Relaxed structures: F-43m BAs(110) on Pnma LaLuO3(001)

3 cells of BAs(110) on 1 of LaLuO3(001), with [1-1-2] along [100]; the film is strained by +1.7% and +0.2% in the plane and −0.2% along its normal. The learned potential PET-MAD placed the film on the substrate, for up to three pairs of terminations. DFT then relaxed up to 6 Å on each side of the interface, with the rest of the substrate held and the rest of the film rigid, and the same atoms of each slab alone.

The interface (42 As, 42 B, 14 La, 14 Lu and 42 O atoms), relaxed in r2SCAN+rVV10:
154
Lattice="5.9562 0 0 0 8.2952 0 0 0 56" pbc="T T F"
O 2.163 0.174 6.625
O 2.163 3.971 6.624
O 0.392 6.22 7.021
La 2.839 6.222 7.205
La 3.184 2.075 7.377
Lu 0.202 4.17 7.497
Lu 0.203 8.272 7.5
O 5.607 2.073 7.71
O 4.219 4.7 8.559
O 4.22 7.737 8.56
O 1.04 4.445 9.375
O 1.039 7.994 9.378
O 2.705 2.074 9.634
La 5.629 6.217 10.201
Lu 3 4.162 10.299
Lu 3 8.28 10.3
La 0.314 2.074 10.427
O 3.257 6.222 11.005
O 4.749 0.563 11.481
O 4.751 3.589 11.478
O 1.803 0.511 12.081
O 1.803 3.636 12.081
O 0.281 6.221 12.539
La 3.267 2.074 13.132
Lu 0 0 13.212
Lu 0 4.148 13.212
La 2.689 6.221 13.292
O 5.675 2.074 13.885
O 4.153 4.659 14.343
O 4.153 7.784 14.343
O 1.175 4.659 14.97
O 1.175 7.784 14.97
O 2.696 2.074 15.428
La 5.667 6.221 16.021
Lu 2.978 0 16.101
Lu 2.978 4.148 16.101
La 0.289 2.074 16.18
O 3.26 6.221 16.774
O 4.781 0.511 17.232
O 4.781 3.636 17.232
O 1.803 0.511 17.859
O 1.803 3.636 17.859
O 0.281 6.221 18.317
La 3.267 2.074 18.91
Lu 0 0 18.99
Lu 0 4.148 18.99
La 2.689 6.221 19.069
O 5.675 2.074 19.663
O 4.153 4.659 20.12
O 4.153 7.784 20.12
O 1.171 7.789 20.738
O 1.171 4.656 20.756
O 2.727 2.089 21.231
La 5.67 6.23 21.844
Lu 2.971 4.164 21.85
Lu 2.974 8.281 21.86
La 0.267 2.021 21.989
O 3.235 6.223 22.52
O 4.814 3.745 22.992
O 4.753 0.387 23.094
O 1.725 0.64 23.474
O 1.911 3.777 23.753
O 0.33 6.224 24.124
La 3.34 2.063 24.59
Lu 0.183 0.028 24.844
Lu 0.008 4.117 24.751
La 2.757 6.078 24.828
O 5.643 2.067 25.133
O 4.167 4.625 25.969
O 1.879 7.865 26.068
B 4.631 5.218 27.211
As 4.566 7.403 27.209
B 2.543 8.11 27.318
As 2.62 1.895 27.442
As 0.744 4.689 27.361
B 0.813 2.699 27.72
As 5.538 1.825 29.025
As 3.644 4.638 29.003
As 1.598 7.391 29.018
B 5.565 8.038 28.972
B 3.617 2.588 29.095
B 1.682 5.336 29.081
As 2.61 1.859 30.728
B 0.644 2.551 30.716
As 0.634 4.625 30.71
B 4.618 5.322 30.696
As 4.587 7.39 30.688
B 2.607 8.081 30.7
As 5.59 1.862 32.387
B 3.611 2.55 32.388
As 3.604 4.627 32.387
B 1.626 5.315 32.388
As 1.619 7.392 32.387
B 5.596 8.08 32.388
As 2.612 1.862 34.074
B 0.633 2.55 34.075
As 0.626 4.627 34.074
B 4.604 5.315 34.075
As 4.597 7.392 34.074
B 2.618 8.08 34.075
As 5.59 1.862 35.761
B 3.611 2.55 35.762
As 3.604 4.627 35.761
B 1.626 5.315 35.762
As 1.619 7.392 35.761
B 5.596 8.08 35.762
As 2.612 1.862 37.448
B 0.633 2.55 37.449
As 0.626 4.627 37.448
B 4.604 5.315 37.449
As 4.597 7.392 37.448
B 2.618 8.08 37.449
As 5.59 1.862 39.136
B 3.611 2.55 39.136
As 3.604 4.627 39.136
B 1.626 5.315 39.136
As 1.619 7.392 39.136
B 5.596 8.08 39.136
As 2.612 1.862 40.823
B 0.633 2.55 40.823
As 0.626 4.627 40.823
B 4.604 5.315 40.823
As 4.597 7.392 40.823
B 2.618 8.08 40.823
As 5.59 1.862 42.51
B 3.611 2.55 42.511
As 3.604 4.627 42.51
B 1.626 5.315 42.511
As 1.619 7.392 42.51
B 5.596 8.08 42.511
As 2.612 1.862 44.197
B 0.633 2.55 44.198
As 0.626 4.627 44.197
B 4.604 5.315 44.198
As 4.597 7.392 44.197
B 2.618 8.08 44.198
As 5.593 1.87 45.88
B 3.614 2.557 45.869
As 3.607 4.635 45.88
B 1.628 5.322 45.869
As 1.622 7.4 45.88
B 5.599 8.087 45.869
As 2.582 1.849 47.568
B 0.632 2.553 47.575
As 0.596 4.614 47.568
B 4.603 5.318 47.575
As 4.567 7.379 47.568
B 2.618 8.083 47.575
B 3.825 2.713 48.863
B 1.839 5.478 48.863
B 5.81 8.243 48.863
As 5.631 1.91 49.38
As 3.645 4.675 49.38
As 1.66 7.44 49.38

The strained slab of F-43m BAs(110) alone (42 As and 42 B atoms), relaxed in r2SCAN+rVV10:
84
Lattice="5.9562 0 0 0 8.2952 0 0 0 35.84" pbc="T T F"
As 2.666 1.926 6.821
As 0.682 4.691 6.822
As 4.652 7.457 6.822
B 0.858 2.732 7.351
B 4.83 5.497 7.352
B 2.844 8.262 7.352
As 5.566 1.858 8.644
B 3.615 2.563 8.639
As 3.582 4.623 8.644
B 1.63 5.328 8.639
As 1.596 7.388 8.644
B 5.6 8.092 8.639
As 2.618 1.876 10.323
B 0.644 2.568 10.34
As 0.633 4.64 10.323
B 4.615 5.333 10.34
As 4.603 7.405 10.324
B 2.629 8.099 10.341
As 5.593 1.872 12.014
B 3.615 2.56 12.014
As 3.608 4.637 12.014
B 1.629 5.325 12.014
As 1.623 7.402 12.014
B 5.6 8.09 12.014
As 2.615 1.872 13.701
B 0.636 2.56 13.701
As 0.63 4.637 13.701
B 4.607 5.325 13.701
As 4.601 7.402 13.701
B 2.622 8.09 13.701
As 5.593 1.872 15.388
B 3.615 2.56 15.389
As 3.608 4.637 15.388
B 1.629 5.325 15.389
As 1.623 7.402 15.388
B 5.6 8.09 15.389
As 2.615 1.872 17.075
B 0.636 2.56 17.076
As 0.63 4.637 17.075
B 4.607 5.325 17.076
As 4.601 7.402 17.075
B 2.622 8.09 17.076
As 5.593 1.872 18.762
B 3.615 2.56 18.763
As 3.608 4.637 18.762
B 1.629 5.325 18.763
As 1.623 7.402 18.762
B 5.6 8.09 18.763
As 2.615 1.872 20.449
B 0.636 2.56 20.45
As 0.63 4.637 20.449
B 4.607 5.325 20.45
As 4.601 7.402 20.449
B 2.622 8.09 20.45
As 5.593 1.872 22.136
B 3.615 2.56 22.137
As 3.608 4.637 22.136
B 1.629 5.325 22.137
As 1.623 7.402 22.136
B 5.6 8.09 22.137
As 2.615 1.872 23.824
B 0.636 2.56 23.824
As 0.63 4.637 23.824
B 4.607 5.325 23.824
As 4.601 7.402 23.824
B 2.622 8.09 23.824
As 5.596 1.88 25.506
B 3.617 2.567 25.495
As 3.611 4.645 25.506
B 1.632 5.332 25.495
As 1.625 7.41 25.506
B 5.603 8.097 25.495
As 2.585 1.859 27.195
B 0.636 2.563 27.201
As 0.6 4.624 27.195
B 4.607 5.328 27.201
As 4.571 7.389 27.195
B 2.621 8.094 27.201
B 3.828 2.723 28.489
B 1.843 5.488 28.489
B 5.814 8.253 28.489
As 5.634 1.92 29.006
As 3.649 4.685 29.006
As 1.664 7.45 29.006
